Relaxed structures: TiTa3Mn8

In TiTa3Mn8, one Ta atom in 9 (next to 12 Mn, 3 Ta and 1 Ti) was replaced by V or Zr. All runs used one cell of 36 atoms, in which the atoms and the lattice relaxed.

TiTa3Mn8 (P3m1), spin-polarized, relaxed in PBEsol:
{"group": "P3m1", "cell": {"a": 4.729, "c": 7.774}, "sites": [["Mn", "1b", "1/3", "2/3", 0.0644], ["Mn", "1b", "1/3", "2/3", 0.5638], ["Mn", "3d", 0.161, 0.3221, 0.3141], ["Mn", "3d", 0.5048, 0.0096, 0.8157], ["Ta", "1a", 0, 0, 0.6315], ["Ta", "1c", "2/3", "1/3", 0.1244], ["Ta", "1c", "2/3", "1/3", 0.5022], ["Ti", "1a", 0, 0, 0.0035]]}

V substituting for Ta (next to 12 Mn, 3 Ta and 1 Ti) in TiTa3Mn8 (P3m1), 1 in 9, spin-polarized, relaxed in PBEsol:
{"group": "P31m", "cell": {"a": 8.169, "c": 7.752}, "sites": [["Mn", "3c", 0, 0.1601, 0.6847], ["Mn", "3c", 0, 0.332, 0.4362], ["Mn", "3c", 0, 0.3336, 0.9359], ["Mn", "3c", 0, 0.5035, 0.184], ["Mn", "6d", 0.16, 0.8295, 0.1858], ["Mn", "6d", 0.1717, 0.5062, 0.6853], ["Ta", "2b", "1/3", "2/3", 0.3692], ["Ta", "3c", 0, 0.6678, 0.8753], ["Ta", "3c", 0, 0.6728, 0.4955], ["Ti", "1a", 0, 0, 0.0017], ["Ti", "2b", "1/3", "2/3", 0.9969], ["V", "1a", 0, 0, 0.3669]]}

Zr substituting for Ta (next to 12 Mn, 3 Ta and 1 Ti) in TiTa3Mn8 (P3m1), 1 in 9, spin-polarized, relaxed in PBEsol:
{"group": "P31m", "cell": {"a": 8.209, "c": 7.796}, "sites": [["Mn", "3c", 0, 0.1619, 0.6883], ["Mn", "3c", 0, 0.3332, 0.9355], ["Mn", "3c", 0, 0.3369, 0.4365], ["Mn", "3c", 0, 0.5049, 0.1839], ["Mn", "6d", 0.1636, 0.8267, 0.1828], ["Mn", "6d", 0.1726, 0.5055, 0.6861], ["Ta", "2b", "1/3", "2/3", 0.3682], ["Ta", "3c", 0, 0.6647, 0.4989], ["Ta", "3c", 0, 0.6661, 0.8756], ["Ti", "1a", 0, 0, 0.9961], ["Ti", "2b", "1/3", "2/3", 0.9955], ["Zr", "1a", 0, 0, 0.3688]]}
